Relaxed structures from a DFT study of Fe on Zn's site at the coherent twin boundary on (111) in ZnTe (F-43m)

They can include metastable forms and reference structures, such as a clean host or a free molecule. Learned potentials proposed many of the starting structures, and made any amorphous part.

A guest at one site (FeTe120Zn119, charge +1, net moment 5 μB), relaxed in r2SCAN:
240
Lattice="12.9704 -7.4884 0 0 14.9769 0 0 0 35.3345" pbc="T T T"
Te 6.485 -3.744 2.629
Te 10.808 -3.744 2.628
Te 0 0 2.628
Te 4.324 0 2.628
Te 8.647 0 2.632
Te 2.162 3.744 2.628
Te 6.485 3.744 2.629
Te 10.809 3.744 2.628
Te 0 7.488 2.629
Te 4.323 7.488 2.632
Te 8.646 7.489 2.628
Te 2.162 11.232 2.628
Zn 8.647 -4.992 3.502
Zn 2.162 -1.248 3.499
Zn 6.484 -1.249 3.504
Zn 10.809 -1.249 3.504
Zn 0 2.497 3.499
Zn 4.323 2.496 3.502
Zn 8.647 2.497 3.504
Zn 2.161 6.24 3.504
Zn 6.486 6.24 3.504
Zn 10.808 6.24 3.499
Zn 0 9.984 3.502
Zn 4.323 9.986 3.504
Te 8.646 -4.992 6.157
Te 2.161 -1.248 6.156
Te 6.483 -1.248 6.16
Te 10.81 -1.25 6.16
Te 0 2.496 6.157
Te 4.325 2.497 6.157
Te 8.648 2.498 6.16
Te 2.161 6.238 6.16
Te 6.487 6.24 6.16
Te 10.809 6.24 6.157
Te 0 9.983 6.157
Te 4.322 9.986 6.16
Zn 10.808 -6.24 7.027
Zn 4.32 -2.494 7.039
Zn 8.646 -2.495 7.035
Zn 2.162 1.248 7.027
Zn 6.487 1.249 7.035
Zn 10.809 1.247 7.035
Zn 0 4.989 7.039
Zn 4.325 4.993 7.035
Zn 8.65 4.994 7.039
Zn 2.162 8.735 7.035
Zn 6.484 8.737 7.035
Zn 0 12.48 7.027
Te 10.802 -6.236 9.702
Te 4.32 -2.494 9.713
Te 8.642 -2.494 9.702
Te 10.809 1.243 9.702
Te 2.169 1.252 9.702
Te 6.49 1.251 9.702
Te 0 4.988 9.713
Te 4.328 4.995 9.702
Te 8.651 4.994 9.713
Te 2.161 8.731 9.702
Te 6.481 8.739 9.702
Te 0 12.473 9.702
Zn 8.636 -4.986 10.58
Zn 10.803 -1.252 10.585
Zn 2.153 -1.244 10.555
Zn 6.484 -1.242 10.585
Zn 0 2.486 10.555
Zn 4.334 2.502 10.58
Zn 8.653 2.493 10.585
Zn 2.167 6.237 10.585
Zn 6.486 6.246 10.585
Zn 10.817 6.245 10.555
Zn 0 9.972 10.581
Zn 4.318 9.982 10.585
Te 8.64 -4.989 13.232
Te 10.81 -1.254 13.236
Te 2.139 -1.235 13.249
Te 6.479 -1.247 13.236
Te 0 2.469 13.248
Te 4.33 2.5 13.232
Te 8.651 2.5 13.236
Te 2.16 6.235 13.236
Te 6.491 6.242 13.236
Te 10.832 6.254 13.249
Te 0 9.977 13.232
Te 4.319 9.989 13.236
Zn 6.477 -3.74 14.132
Zn 10.777 -3.736 14.141
Fe 0 0 14.122
Zn 4.347 0.023 14.141
Zn 8.647 0 14.131
Zn 6.493 3.749 14.132
Zn 10.817 3.713 14.141
Zn 2.193 3.752 14.141
Zn 0 7.479 14.132
Zn 4.323 7.488 14.131
Zn 8.624 7.511 14.141
Zn 2.153 11.201 14.141
Te 0 0 16.738
Te 6.487 -3.746 16.772
Te 10.811 -3.738 16.775
Te 4.327 -0.006 16.774
Te 8.647 0 16.77
Te 6.483 3.743 16.772
Te 10.802 3.743 16.775
Te 2.159 3.75 16.774
Te 0 7.491 16.772
Te 4.323 7.488 16.77
Te 8.643 7.483 16.775
Te 2.168 11.232 16.775
Zn 10.778 -6.223 17.663
Zn 4.332 -2.501 17.671
Zn 8.641 -2.492 17.667
Zn 10.808 1.241 17.667
Zn 2.192 1.266 17.663
Zn 6.492 1.251 17.667
Zn 0 5.002 17.671
Zn 4.329 4.996 17.667
Zn 8.638 4.987 17.671
Zn 2.162 8.729 17.667
Zn 6.478 8.739 17.667
Zn 0 12.445 17.663
Te 10.815 -6.244 20.295
Te 4.326 -2.498 20.305
Te 8.649 -2.496 20.303
Te 2.155 1.244 20.295
Te 6.484 1.246 20.303
Te 10.807 1.25 20.303
Te 0 4.995 20.305
Te 4.321 4.992 20.303
Te 8.644 4.99 20.305
Te 2.163 8.738 20.303
Te 6.486 8.734 20.303
Te 0 12.488 20.295
Zn 8.646 -4.992 21.187
Zn 2.166 -1.251 21.191
Zn 6.487 -1.249 21.194
Zn 10.808 -1.246 21.194
Zn 0 2.501 21.191
Zn 4.324 2.496 21.187
Zn 8.645 2.494 21.195
Zn 2.162 6.242 21.194
Zn 6.483 6.239 21.194
Zn 10.804 6.237 21.191
Zn 0 9.984 21.187
Zn 4.325 9.983 21.195
Te 8.65 -4.994 23.826
Te 2.161 -1.248 23.828
Te 6.486 -1.249 23.832
Te 10.809 -1.247 23.831
Te 0 2.495 23.828
Te 4.32 2.494 23.826
Te 8.646 2.495 23.832
Te 2.161 6.241 23.832
Te 6.484 6.239 23.831
Te 10.809 6.24 23.828
Te 0 9.988 23.826
Te 4.324 9.984 23.832
Zn 6.487 -3.746 24.721
Zn 10.809 -3.744 24.721
Zn 0 0 24.722
Zn 4.324 -0.001 24.722
Zn 8.647 0 24.724
Zn 2.161 3.745 24.721
Zn 6.483 3.743 24.721
Zn 10.808 3.744 24.722
Zn 0 7.491 24.721
Zn 4.323 7.488 24.724
Zn 8.646 7.488 24.722
Zn 2.162 11.232 24.722
Te 6.486 -3.745 27.372
Te 10.809 -3.744 27.372
Te 0 0 27.372
Te 4.323 0 27.372
Te 8.647 0 27.374
Te 2.161 3.744 27.372
Te 6.484 3.743 27.372
Te 10.809 3.744 27.372
Te 0 7.49 27.372
Te 4.323 7.488 27.375
Te 8.647 7.488 27.372
Te 2.162 11.233 27.372
Zn 8.647 -4.993 28.261
Zn 2.162 -1.248 28.261
Zn 6.485 -1.249 28.261
Zn 10.809 -1.248 28.261
Zn 0 2.496 28.261
Zn 4.323 2.496 28.261
Zn 8.646 2.496 28.261
Zn 2.161 6.24 28.261
Zn 6.485 6.24 28.261
Zn 10.809 6.24 28.261
Zn 0 9.985 28.262
Zn 4.324 9.985 28.261
Te 8.647 -4.992 30.904
Te 2.162 -1.248 30.904
Te 6.485 -1.248 30.904
Te 10.809 -1.248 30.904
Te 0 2.496 30.904
Te 4.323 2.496 30.905
Te 8.647 2.496 30.904
Te 2.161 6.24 30.904
Te 6.485 6.24 30.904
Te 10.809 6.24 30.904
Te 0 9.984 30.905
Te 4.323 9.985 30.904
Zn 10.809 -6.24 31.784
Zn 4.323 -2.496 31.785
Zn 8.647 -2.496 31.785
Zn 2.162 1.248 31.784
Zn 6.485 1.248 31.785
Zn 10.808 1.248 31.785
Zn 0 4.992 31.785
Zn 4.323 4.993 31.785
Zn 8.647 4.992 31.785
Zn 2.162 8.736 31.785
Zn 6.485 8.736 31.785
Zn 0 12.481 31.784
Te 10.808 -6.24 34.433
Te 4.323 -2.496 34.433
Te 8.647 -2.496 34.434
Te 2.162 1.248 34.433
Te 6.486 1.248 34.434
Te 10.808 1.248 34.434
Te 0 4.992 34.433
Te 4.324 4.993 34.434
Te 8.647 4.992 34.433
Te 2.162 8.736 34.434
Te 6.485 8.736 34.434
Te 0 12.481 34.433
Zn 6.485 -3.744 35.311
Zn 10.808 -3.744 35.31
Zn 0 0 35.309
Zn 4.324 0 35.31
Zn 8.647 0 35.313
Zn 2.162 3.744 35.31
Zn 6.485 3.744 35.311
Zn 10.809 3.744 35.31
Zn 0 7.488 35.311
Zn 4.323 7.488 35.313
Zn 8.647 7.488 35.31
Zn 2.162 11.232 35.31

A guest at one site (FeTe120Zn119, charge +1, net moment 5 μB), relaxed in r2SCAN:
240
Lattice="12.9704 -7.4884 0 0 14.9769 0 0 0 35.3345" pbc="T T T"
Te 6.49 -3.747 2.626
Te 10.812 -3.746 2.637
Te 4.33 -0.004 2.627
Te 8.652 -0.003 2.626
Te 6.482 3.742 2.637
Te 10.804 3.741 2.626
Te 2.162 3.752 2.627
Te 0 7.494 2.626
Te 4.324 7.494 2.626
Te 8.642 7.486 2.626
Te 12.963 7.484 2.627
Te 2.162 11.237 2.637
Zn 6.497 -1.255 3.499
Zn 2.162 -1.239 3.475
Zn 10.815 -1.246 3.505
Zn 0.008 2.491 3.476
Zn 4.315 2.492 3.476
Zn 8.646 2.49 3.506
Zn 12.965 2.5 3.505
Zn 6.479 6.243 3.506
Zn 10.797 6.234 3.499
Zn 2.162 6.253 3.499
Zn 4.329 9.988 3.506
Zn 8.648 9.979 3.505
Te 8.653 -4.994 6.158
Te 6.492 -1.252 6.153
Te 10.813 -1.253 6.158
Te 2.161 -1.219 6.17
Te 0.025 2.482 6.17
Te 4.299 2.482 6.171
Te 8.641 2.495 6.158
Te 2.162 6.248 6.153
Te 6.481 6.236 6.158
Te 10.802 6.236 6.153
Te 0.002 9.991 6.158
Te 4.322 9.991 6.158
Zn 4.355 -2.503 7.068
Zn 8.654 -2.5 7.06
Fe 2.161 1.248 7.055
Zn 6.507 1.225 7.068
Zn 10.809 1.248 7.058
Zn 0.009 5.024 7.068
Zn 4.315 5.023 7.069
Zn 8.639 4.988 7.06
Zn 12.939 4.984 7.069
Zn 2.162 8.745 7.06
Zn 6.485 8.737 7.057
Zn 10.786 8.713 7.068
Te 4.328 -2.499 9.711
Te 8.647 -2.496 9.709
Te 2.162 1.248 9.672
Te 6.49 1.245 9.711
Te 10.809 1.248 9.707
Te 0 4.997 9.711
Te 4.323 4.998 9.711
Te 8.648 4.992 9.709
Te 12.966 4.99 9.711
Te 2.162 8.736 9.709
Te 6.486 8.737 9.707
Te 10.804 8.734 9.711
Zn 8.639 -4.988 10.607
Zn 12.94 -4.975 10.606
Zn 6.489 -1.251 10.611
Zn 10.801 -1.244 10.607
Zn 4.354 2.514 10.606
Zn 8.655 2.501 10.607
Zn 2.162 6.245 10.612
Zn 6.493 6.245 10.608
Zn 10.804 6.238 10.612
Zn 0 9.976 10.607
Zn 4.324 9.976 10.607
Zn 2.162 13.694 10.606
Te 8.648 -4.994 13.242
Te 2.162 -1.241 13.236
Te 6.488 -1.25 13.244
Te 10.811 -1.248 13.242
Te 0.007 2.492 13.236
Te 4.317 2.492 13.236
Te 8.647 2.494 13.242
Te 2.162 6.244 13.244
Te 6.484 6.241 13.242
Te 10.806 6.239 13.245
Te -0.001 9.986 13.242
Te 4.325 9.986 13.242
Zn 6.487 -3.746 14.134
Zn 10.808 -3.744 14.126
Zn 4.329 -0.003 14.132
Zn 8.649 -0.001 14.134
Zn 6.486 3.745 14.126
Zn 10.807 3.743 14.134
Zn 2.162 3.75 14.131
Zn 0 7.491 14.134
Zn 4.324 7.491 14.134
Zn 8.645 7.488 14.134
Zn 12.965 7.485 14.132
Zn 2.162 11.232 14.126
Te 6.487 -3.745 16.771
Te 10.812 -3.746 16.765
Te 0.001 0 16.769
Te 4.323 0 16.769
Te 8.648 -0.001 16.771
Te 2.162 3.744 16.769
Te 6.483 3.743 16.766
Te 10.808 3.744 16.772
Te 0 7.49 16.772
Te 4.324 7.49 16.772
Te 8.646 7.488 16.772
Te 2.162 11.236 16.765
Zn 10.808 -6.241 17.656
Zn 4.324 -2.496 17.656
Zn 8.65 -2.498 17.656
Zn 2.162 1.248 17.657
Zn 6.486 1.248 17.656
Zn 10.809 1.248 17.659
Zn 0 4.993 17.656
Zn 4.324 4.993 17.656
Zn 8.645 4.991 17.656
Zn 2.162 8.739 17.656
Zn 6.485 8.737 17.659
Zn 0 12.48 17.656
Te 10.809 -6.24 20.298
Te 4.324 -2.496 20.298
Te 8.649 -2.497 20.297
Te 2.162 1.248 20.298
Te 6.485 1.248 20.298
Te 10.809 1.248 20.3
Te 0 4.992 20.298
Te 4.323 4.992 20.298
Te 8.646 4.992 20.297
Te 2.162 8.738 20.297
Te 6.485 8.737 20.3
Te 0 12.481 20.298
Zn 8.647 -4.993 21.182
Zn 2.162 -1.248 21.182
Zn 6.486 -1.249 21.181
Zn 10.809 -1.248 21.182
Zn 0 2.496 21.182
Zn 4.323 2.496 21.182
Zn 8.647 2.496 21.182
Zn 2.162 6.241 21.181
Zn 6.485 6.24 21.182
Zn 10.808 6.24 21.181
Zn 0 9.985 21.182
Zn 4.324 9.985 21.182
Te 8.647 -4.992 23.827
Te 2.162 -1.248 23.827
Te 6.486 -1.248 23.825
Te 10.809 -1.248 23.827
Te 0 2.496 23.827
Te 4.323 2.496 23.827
Te 8.647 2.496 23.827
Te 2.162 6.241 23.826
Te 6.485 6.24 23.827
Te 10.809 6.24 23.826
Te 0 9.985 23.827
Te 4.324 9.985 23.827
Zn 6.485 -3.744 24.712
Zn 10.809 -3.744 24.712
Zn 0 0 24.713
Zn 4.324 0 24.713
Zn 8.647 0 24.712
Zn 2.162 3.745 24.713
Zn 6.485 3.744 24.712
Zn 10.809 3.744 24.712
Zn 0 7.488 24.712
Zn 4.323 7.488 24.712
Zn 8.647 7.488 24.712
Zn 2.162 11.233 24.712
Te 6.486 -3.744 27.371
Te 10.809 -3.744 27.37
Te 0 0 27.371
Te 4.324 0 27.371
Te 8.647 0 27.371
Te 2.162 3.745 27.371
Te 6.485 3.744 27.37
Te 10.809 3.744 27.371
Te 0.001 7.489 27.371
Te 4.324 7.489 27.371
Te 8.647 7.488 27.371
Te 2.162 11.233 27.37
Zn 8.648 -4.992 28.252
Zn 2.162 -1.248 28.252
Zn 6.486 -1.248 28.254
Zn 10.809 -1.248 28.252
Zn 0.001 2.496 28.252
Zn 4.324 2.496 28.252
Zn 8.647 2.496 28.252
Zn 2.162 6.241 28.254
Zn 6.485 6.24 28.252
Zn 10.808 6.24 28.254
Zn 0 9.985 28.252
Zn 4.324 9.985 28.252
Te 8.647 -4.993 30.902
Te 2.162 -1.248 30.903
Te 6.487 -1.249 30.905
Te 10.809 -1.248 30.902
Te 0 2.496 30.903
Te 4.324 2.496 30.903
Te 8.647 2.496 30.902
Te 2.162 6.242 30.905
Te 6.485 6.24 30.902
Te 10.807 6.239 30.905
Te 0 9.985 30.902
Te 4.324 9.985 30.902
Zn 10.809 -6.241 31.776
Zn 4.324 -2.496 31.776
Zn 8.65 -2.498 31.778
Zn 2.162 1.248 31.774
Zn 6.486 1.248 31.776
Zn 10.809 1.248 31.775
Zn 0 4.993 31.776
Zn 4.324 4.993 31.776
Zn 8.645 4.991 31.778
Zn 2.162 8.739 31.778
Zn 6.485 8.737 31.775
Zn 0 12.481 31.776
Te 4.325 -2.497 34.433
Te 8.651 -2.499 34.435
Te 2.162 1.248 34.432
Te 6.487 1.247 34.433
Te 10.809 1.248 34.429
Te 0 4.994 34.433
Te 4.324 4.994 34.433
Te 8.643 4.99 34.435
Te 12.969 4.991 34.433
Te 2.162 8.742 34.435
Te 6.485 8.736 34.429
Te 10.807 8.735 34.433
Zn 6.488 -3.746 35.304
Zn 10.814 -3.747 35.308
Zn -0.001 -0.001 35.297
Zn 4.324 -0.001 35.297
Zn 8.65 -0.002 35.304
Zn 2.162 3.745 35.297
Zn 6.48 3.741 35.308
Zn 10.806 3.742 35.304
Zn 0 7.492 35.304
Zn 4.324 7.492 35.304
Zn 8.644 7.487 35.304
Zn 2.162 11.238 35.308

A guest at one site (FeTe120Zn119, charge +1, net moment 5 μB), relaxed in r2SCAN:
240
Lattice="12.9704 -7.4884 0 0 14.9769 0 0 0 35.3345" pbc="T T T"
Te 6.486 -3.743 2.63
Te 10.81 -3.746 2.63
Te -0.001 -0.001 2.628
Te 4.323 -0.002 2.626
Te 8.648 -0.001 2.628
Te 2.16 3.745 2.626
Te 6.487 3.745 2.626
Te 10.808 3.743 2.63
Te 0.002 7.488 2.63
Te 4.324 7.49 2.628
Te 8.645 7.488 2.63
Te 2.161 11.234 2.63
Zn 8.647 -4.993 3.503
Zn 2.16 -1.246 3.501
Zn 6.487 -1.246 3.5
Zn 10.81 -1.249 3.5
Zn 0.002 2.494 3.5
Zn 4.324 2.496 3.481
Zn 8.646 2.494 3.5
Zn 2.165 6.24 3.5
Zn 6.483 6.24 3.5
Zn 10.807 6.239 3.5
Zn 0 9.984 3.503
Zn 4.324 9.986 3.5
Te 4.323 2.496 6.145
Te 8.647 -4.992 6.159
Te 6.486 -1.249 6.163
Te 10.809 -1.248 6.156
Te -0.001 2.496 6.163
Te 8.648 2.496 6.163
Te 2.161 6.241 6.163
Te 6.486 6.241 6.163
Te 10.809 6.24 6.156
Te 0 9.984 6.159
Te 4.323 9.984 6.156
Te 2.161 13.728 6.163
Zn 8.651 -2.497 7.04
Zn 12.967 -2.495 7.036
Zn 2.164 1.249 7.011
Zn 6.483 1.249 7.011
Zn 10.812 1.245 7.04
Zn 4.323 4.989 7.01
Zn 8.65 4.994 7.036
Zn 12.966 4.991 7.04
Zn 2.163 8.74 7.04
Zn 6.484 8.74 7.04
Zn 10.806 8.734 7.04
Zn 4.324 12.477 7.036
Te 10.814 -6.24 9.703
Te 8.644 -2.492 9.703
Te 12.965 -2.493 9.7
Te 10.803 1.248 9.703
Te 2.183 1.26 9.716
Te 6.464 1.26 9.716
Te 4.324 4.968 9.716
Te 8.653 4.996 9.7
Te 2.164 8.731 9.703
Te 6.482 8.732 9.703
Te 0.003 12.485 9.703
Te 4.323 12.474 9.7
Zn 8.647 -4.992 10.601
Zn 12.946 -4.969 10.613
Zn 6.477 -1.281 10.613
Zn 10.802 -1.244 10.605
Fe 4.324 2.496 10.587
Zn 8.672 2.519 10.613
Zn 2.13 6.25 10.613
Zn 10.816 6.244 10.605
Zn 6.517 6.25 10.613
Zn 0 9.985 10.601
Zn 4.323 9.977 10.605
Zn 2.169 13.696 10.613
Te 8.647 -4.992 13.239
Te 12.966 -4.998 13.245
Te 6.492 -1.249 13.245
Te 10.811 -1.25 13.243
Te 4.324 2.496 13.204
Te 8.651 2.491 13.244
Te 2.164 6.246 13.245
Te 6.482 6.246 13.244
Te 10.806 6.239 13.243
Te 0 9.985 13.239
Te 4.323 9.987 13.243
Te 2.155 13.728 13.245
Zn 10.802 -3.742 14.137
Zn 4.323 -0.034 14.131
Zn 8.655 -0.005 14.14
Zn 12.965 0.005 14.136
Zn 10.815 3.747 14.137
Zn 2.132 3.761 14.131
Zn 6.515 3.761 14.131
Zn 4.323 7.498 14.141
Zn 8.652 7.493 14.137
Zn 12.962 7.483 14.14
Zn 2.161 11.225 14.137
Zn 6.486 11.225 14.137
Te 6.487 -3.743 16.772
Te 10.809 -3.746 16.773
Te 4.323 0.008 16.764
Te 8.65 -0.002 16.775
Te 2.168 3.74 16.764
Te 6.478 3.74 16.764
Te 10.808 3.742 16.773
Te 0.002 7.489 16.772
Te 4.323 7.492 16.775
Te 8.645 7.489 16.772
Te 12.967 7.487 16.775
Te 2.16 11.234 16.773
Zn 4.323 -2.496 17.656
Zn 8.649 -2.498 17.665
Zn 2.157 1.245 17.661
Zn 6.49 1.245 17.661
Zn 10.811 1.247 17.665
Zn 0 4.992 17.656
Zn 4.323 4.998 17.661
Zn 8.647 4.992 17.656
Zn 12.968 4.991 17.665
Zn 2.161 8.739 17.665
Zn 6.485 8.739 17.665
Zn 10.806 8.736 17.664
Te 10.808 -6.241 20.302
Te 4.323 -2.492 20.295
Te 8.648 -2.497 20.302
Te 2.162 1.248 20.298
Te 6.485 1.248 20.298
Te 10.81 1.247 20.302
Te 0.003 4.99 20.295
Te 4.323 4.992 20.298
Te 8.644 4.99 20.295
Te 2.162 8.738 20.302
Te 6.485 8.738 20.302
Te -0.001 12.48 20.302
Zn 8.647 -4.992 21.189
Zn 2.161 -1.248 21.186
Zn 6.486 -1.248 21.186
Zn 10.811 -1.25 21.186
Zn 0 2.496 21.186
Zn 4.323 2.496 21.186
Zn 8.647 2.496 21.186
Zn 2.162 6.241 21.186
Zn 6.485 6.241 21.186
Zn 10.806 6.239 21.186
Zn 0 9.985 21.19
Zn 4.323 9.988 21.186
Te 8.647 -4.992 23.83
Te 2.162 -1.248 23.827
Te 6.485 -1.248 23.827
Te 10.81 -1.249 23.827
Te 0 2.496 23.827
Te 4.323 2.496 23.827
Te 8.646 2.496 23.827
Te 2.162 6.24 23.827
Te 6.485 6.24 23.827
Te 10.807 6.239 23.827
Te 0 9.985 23.83
Te 4.323 9.986 23.827
Zn 6.485 -3.744 24.717
Zn 10.809 -3.745 24.717
Zn -0.001 -0.001 24.715
Zn 4.323 0 24.717
Zn 8.648 -0.001 24.715
Zn 2.162 3.744 24.717
Zn 6.485 3.744 24.717
Zn 10.808 3.744 24.718
Zn 0 7.488 24.717
Zn 4.323 7.489 24.715
Zn 8.646 7.488 24.717
Zn 2.162 11.233 24.717
Te 6.485 -3.744 27.372
Te 10.809 -3.744 27.372
Te 0 0 27.37
Te 4.324 0 27.371
Te 8.647 0 27.37
Te 2.162 3.744 27.371
Te 6.485 3.744 27.371
Te 10.809 3.744 27.372
Te 0 7.488 27.372
Te 4.324 7.489 27.37
Te 8.647 7.488 27.372
Te 2.162 11.233 27.372
Zn 8.647 -4.992 28.256
Zn 2.162 -1.248 28.256
Zn 6.486 -1.248 28.256
Zn 10.809 -1.248 28.256
Zn 0 2.496 28.256
Zn 4.324 2.496 28.256
Zn 8.647 2.496 28.256
Zn 2.162 6.241 28.256
Zn 6.485 6.241 28.256
Zn 10.809 6.24 28.256
Zn 0 9.985 28.256
Zn 4.324 9.985 28.256
Te 8.647 -4.992 30.903
Te 2.161 -1.248 30.903
Te 6.486 -1.248 30.903
Te 10.808 -1.248 30.903
Te 0 2.496 30.903
Te 4.324 2.496 30.903
Te 8.647 2.496 30.903
Te 2.162 6.241 30.903
Te 6.485 6.241 30.903
Te 10.809 6.24 30.903
Te 0 9.985 30.903
Te 4.324 9.984 30.903
Zn 10.808 -6.24 31.781
Zn 4.324 -2.496 31.779
Zn 8.647 -2.496 31.781
Zn 2.162 1.248 31.779
Zn 6.485 1.248 31.78
Zn 10.809 1.248 31.781
Zn 0 4.992 31.779
Zn 4.324 4.992 31.779
Zn 8.647 4.992 31.779
Zn 2.162 8.737 31.781
Zn 6.485 8.737 31.781
Zn 0 12.48 31.781
Te 10.808 -6.241 34.434
Te 4.324 -2.497 34.432
Te 8.648 -2.497 34.434
Te 2.162 1.248 34.432
Te 6.485 1.248 34.432
Te 10.81 1.247 34.434
Te -0.001 4.993 34.432
Te 4.324 4.992 34.432
Te 8.648 4.993 34.432
Te 2.162 8.737 34.434
Te 6.485 8.737 34.434
Te -0.001 12.48 34.434
Zn 6.486 -3.743 35.308
Zn 10.81 -3.745 35.308
Zn 0 0 35.306
Zn 4.324 -0.001 35.304
Zn 8.647 0 35.306
Zn 2.161 3.745 35.304
Zn 6.486 3.745 35.304
Zn 10.808 3.743 35.309
Zn 0.001 7.488 35.308
Zn 4.324 7.489 35.306
Zn 8.646 7.488 35.308
Zn 2.162 11.234 35.309
